Relaxed structures: Fm-3m HoAs(100) on Fm-3m MgO(100)

1 cell of HoAs(100) on 2 of MgO(100), with [01-1] along [001]; the film is strained by +2.7% and +2.7% in the plane and −0.6% along its normal. The learned potential PET-MAD placed the film on the substrate, for up to three pairs of terminations. DFT then relaxed up to 6 Å on each side of the interface, with the rest of the substrate held and the rest of the film rigid, and the same atoms of each slab alone.

The interface (4 As, 4 Ho, 18 Mg and 18 O atoms), relaxed in r2SCAN+rVV10:
44
Lattice="2.9591 2.9591 0 -2.9591 2.9591 0 0 0 43.2" pbc="T T F"
O 1.477 1.479 7.439
O 1.477 4.438 7.439
Mg -0.003 2.959 7.454
Mg 2.956 2.959 7.454
Mg 1.477 1.479 9.543
Mg 1.477 4.439 9.543
O -0.003 2.958 9.561
O 2.956 2.959 9.561
Mg -0.002 2.959 11.637
Mg 2.957 2.959 11.637
O 1.478 1.479 11.655
O 1.478 4.438 11.655
O 0 0 13.737
Mg -1.48 1.48 13.737
Mg 1.48 1.48 13.737
O 0 2.959 13.737
Mg 0 0 15.83
O -1.48 1.48 15.83
O 1.48 1.48 15.83
Mg 0 2.959 15.83
O 0 0 17.922
Mg -1.48 1.48 17.922
Mg 1.48 1.48 17.922
O 0 2.959 17.922
Mg 0 0 20.023
O -1.479 1.48 20.015
O 1.48 1.479 20.025
Mg 0 2.959 20.023
O 0 0 22.133
Mg -1.48 1.479 22.121
Mg 1.48 1.479 22.106
O 0 2.959 22.132
O -1.479 1.479 24.086
Mg 0 0 24.296
Mg 0 2.959 24.297
O -1.479 4.438 24.578
Ho -1.479 4.437 27.103
As 1.48 4.437 27.056
As -1.478 4.437 29.962
Ho 1.481 4.437 29.957
Ho -1.477 4.436 32.834
As 1.479 4.437 32.804
Ho 1.478 4.438 35.611
As -1.479 4.438 35.75

The strained slab of Fm-3m HoAs(100) alone (4 As and 4 Ho atoms), relaxed in r2SCAN+rVV10:
8
Lattice="2.9591 2.9591 0 -2.9591 2.9591 0 0 0 22.4" pbc="T T F"
As -1.476 1.476 6.862
Ho -1.477 4.435 7.023
As -1.476 4.434 9.804
Ho 1.483 4.434 9.758
As 1.483 4.431 12.63
Ho -1.474 4.431 12.66
Ho 1.481 4.433 15.437
As -1.476 4.433 15.576
